Relaxed structures from a DFT study of atomic H adsorbed on Si-terminated NiSi2(111)

They can include metastable forms and reference structures, such as a clean host or a free molecule. Learned potentials proposed many of the starting structures, and made any amorphous part.

A slab (HNi36Si72), relaxed in rev-vdW-DF2 with the first 54 atoms held:
109
Lattice="11.5344 0 0 -5.7672 9.9891 0 0 0 25" pbc="T T F"
Si 0 2.22 6
Si 3.845 2.22 6
Si 7.69 2.22 6
Si -1.922 5.55 6
Si 1.922 5.55 6
Si 5.767 5.55 6
Si -3.845 8.879 6
Si 0 8.879 6
Si 3.845 8.879 6
Ni 1.922 1.11 6.785
Ni 5.767 1.11 6.785
Ni 9.612 1.11 6.785
Ni 0 4.44 6.785
Ni 3.845 4.44 6.785
Ni 7.69 4.44 6.785
Ni -1.922 7.769 6.785
Ni 1.922 7.769 6.785
Ni 5.767 7.769 6.785
Si 0 0 7.57
Si 3.845 0 7.57
Si 7.69 0 7.57
Si -1.922 3.33 7.57
Si 1.922 3.33 7.57
Si 5.767 3.33 7.57
Si -3.845 6.659 7.57
Si 0 6.659 7.57
Si 3.845 6.659 7.57
Si 1.922 1.11 9.139
Si 5.767 1.11 9.139
Si 9.612 1.11 9.139
Si 0 4.44 9.139
Si 3.845 4.44 9.139
Si 7.69 4.44 9.139
Si -1.922 7.769 9.139
Si 1.922 7.769 9.139
Si 5.767 7.769 9.139
Ni 0 0 9.924
Ni 3.845 0 9.924
Ni 7.69 0 9.924
Ni -1.922 3.33 9.924
Ni 1.922 3.33 9.924
Ni 5.767 3.33 9.924
Ni -3.845 6.659 9.924
Ni 0 6.659 9.924
Ni 3.845 6.659 9.924
Si 0 2.22 10.709
Si 3.845 2.22 10.709
Si 7.69 2.22 10.709
Si -1.922 5.55 10.709
Si 1.922 5.55 10.709
Si 5.767 5.55 10.709
Si -3.845 8.879 10.709
Si 0 8.879 10.709
Si 3.845 8.879 10.709
Si -1.889 3.313 12.275
Si 1.956 3.312 12.275
Si 5.801 3.31 12.277
Si -3.811 6.639 12.275
Si 0.034 6.639 12.279
Si 3.877 6.639 12.275
Si -5.735 9.97 12.263
Si -1.888 9.969 12.274
Si 1.953 9.968 12.275
Ni 0.034 2.193 13.056
Ni 3.876 2.197 13.062
Ni 7.729 2.197 13.061
Ni -1.887 5.529 13.07
Ni 1.957 5.529 13.068
Ni 5.803 5.533 13.062
Ni -3.816 8.862 13.054
Ni 0.035 8.857 13.07
Ni 3.885 8.862 13.056
Si 0.038 4.413 13.836
Si 1.964 7.749 13.836
Si -1.891 7.751 13.833
Si 1.958 1.088 13.853
Si 5.805 1.092 13.854
Si 9.65 1.088 13.854
Si 3.885 4.416 13.852
Si 7.724 4.415 13.854
Si 5.804 7.749 13.853
Si 0.056 2.186 15.434
Si 3.898 2.182 15.447
Si 7.751 2.184 15.447
Si 5.826 5.522 15.447
Si -3.792 8.848 15.433
Si 3.902 8.847 15.434
Si -1.869 5.514 15.473
Si 1.985 5.513 15.469
Si 0.057 8.849 15.473
Ni 0.059 4.392 16.12
Ni -1.88 7.744 16.117
Ni 1.992 7.741 16.12
Ni 1.976 1.076 16.161
Ni 5.825 1.083 16.162
Ni 9.671 1.075 16.162
Ni 3.911 4.401 16.158
Ni 7.741 4.402 16.162
Ni 5.823 7.739 16.161
Si -1.855 3.302 16.894
Si 1.969 3.301 16.893
Si 5.824 3.296 16.874
Si -3.781 6.635 16.892
Si 0.057 6.626 16.901
Si 3.892 6.633 16.893
Si -1.87 9.945 16.892
Si 1.98 9.944 16.894
Si -5.711 9.956 16.865
H 0.045 6.632 18.406

A slab (HNi36Si72), relaxed in rev-vdW-DF2 with the first 54 atoms held:
109
Lattice="11.5344 0 0 -5.7672 9.9891 0 0 0 25" pbc="T T F"
Si 0 2.22 6
Si 3.845 2.22 6
Si 7.69 2.22 6
Si -1.922 5.55 6
Si 1.922 5.55 6
Si 5.767 5.55 6
Si -3.845 8.879 6
Si 0 8.879 6
Si 3.845 8.879 6
Ni 1.922 1.11 6.785
Ni 5.767 1.11 6.785
Ni 9.612 1.11 6.785
Ni 0 4.44 6.785
Ni 3.845 4.44 6.785
Ni 7.69 4.44 6.785
Ni -1.922 7.769 6.785
Ni 1.922 7.769 6.785
Ni 5.767 7.769 6.785
Si 0 0 7.57
Si 3.845 0 7.57
Si 7.69 0 7.57
Si -1.922 3.33 7.57
Si 1.922 3.33 7.57
Si 5.767 3.33 7.57
Si -3.845 6.659 7.57
Si 0 6.659 7.57
Si 3.845 6.659 7.57
Si 1.922 1.11 9.139
Si 5.767 1.11 9.139
Si 9.612 1.11 9.139
Si 0 4.44 9.139
Si 3.845 4.44 9.139
Si 7.69 4.44 9.139
Si -1.922 7.769 9.139
Si 1.922 7.769 9.139
Si 5.767 7.769 9.139
Ni 0 0 9.924
Ni 3.845 0 9.924
Ni 7.69 0 9.924
Ni -1.922 3.33 9.924
Ni 1.922 3.33 9.924
Ni 5.767 3.33 9.924
Ni -3.845 6.659 9.924
Ni 0 6.659 9.924
Ni 3.845 6.659 9.924
Si 0 2.22 10.709
Si 3.845 2.22 10.709
Si 7.69 2.22 10.709
Si -1.922 5.55 10.709
Si 1.922 5.55 10.709
Si 5.767 5.55 10.709
Si -3.845 8.879 10.709
Si 0 8.879 10.709
Si 3.845 8.879 10.709
Si -1.887 3.309 12.314
Si 1.958 3.311 12.271
Si 5.797 3.312 12.271
Si -3.814 6.642 12.271
Si 0.035 6.64 12.271
Si 3.876 6.641 12.26
Si -5.733 9.967 12.271
Si -1.888 9.969 12.276
Si 1.956 9.968 12.271
Ni 0.053 2.189 13.06
Ni 3.881 2.201 13.067
Ni 7.71 2.192 13.059
Ni -1.888 5.546 13.059
Ni 1.965 5.534 13.054
Ni 5.791 5.535 13.051
Ni 3.88 8.85 13.054
Ni -3.811 8.857 13.067
Ni 0.039 8.856 13.066
Si 7.714 4.425 13.846
Si 1.974 1.08 13.855
Si 5.793 1.081 13.855
Si 9.651 1.08 13.851
Si 0.045 4.421 13.851
Si 3.882 4.418 13.85
Si 1.961 7.747 13.852
Si 5.804 7.748 13.85
Si -1.884 7.761 13.855
H -1.876 3.303 14.839
Si 0.115 2.153 15.432
Si 7.687 2.155 15.429
Si 1.998 5.531 15.427
Si 5.796 5.533 15.424
Si -1.867 5.584 15.429
Si 3.899 8.823 15.427
Si 3.899 2.195 15.452
Si -3.796 8.844 15.452
Si 0.061 8.844 15.452
Ni 9.668 0.996 16.158
Ni 2 1.065 16.178
Ni 5.802 1.066 16.177
Ni 0.126 4.448 16.158
Ni 3.899 4.412 16.163
Ni 7.669 4.451 16.154
Ni 1.981 7.735 16.165
Ni 5.818 7.736 16.163
Ni -1.867 7.761 16.177
Si -1.87 3.3 16.419
Si 1.988 3.301 16.898
Si 5.809 3.299 16.893
Si -3.798 6.638 16.893
Si 0.063 6.635 16.896
Si 3.9 6.627 16.871
Si -5.709 9.947 16.898
Si 1.975 9.947 16.896
Si -1.866 9.957 16.897
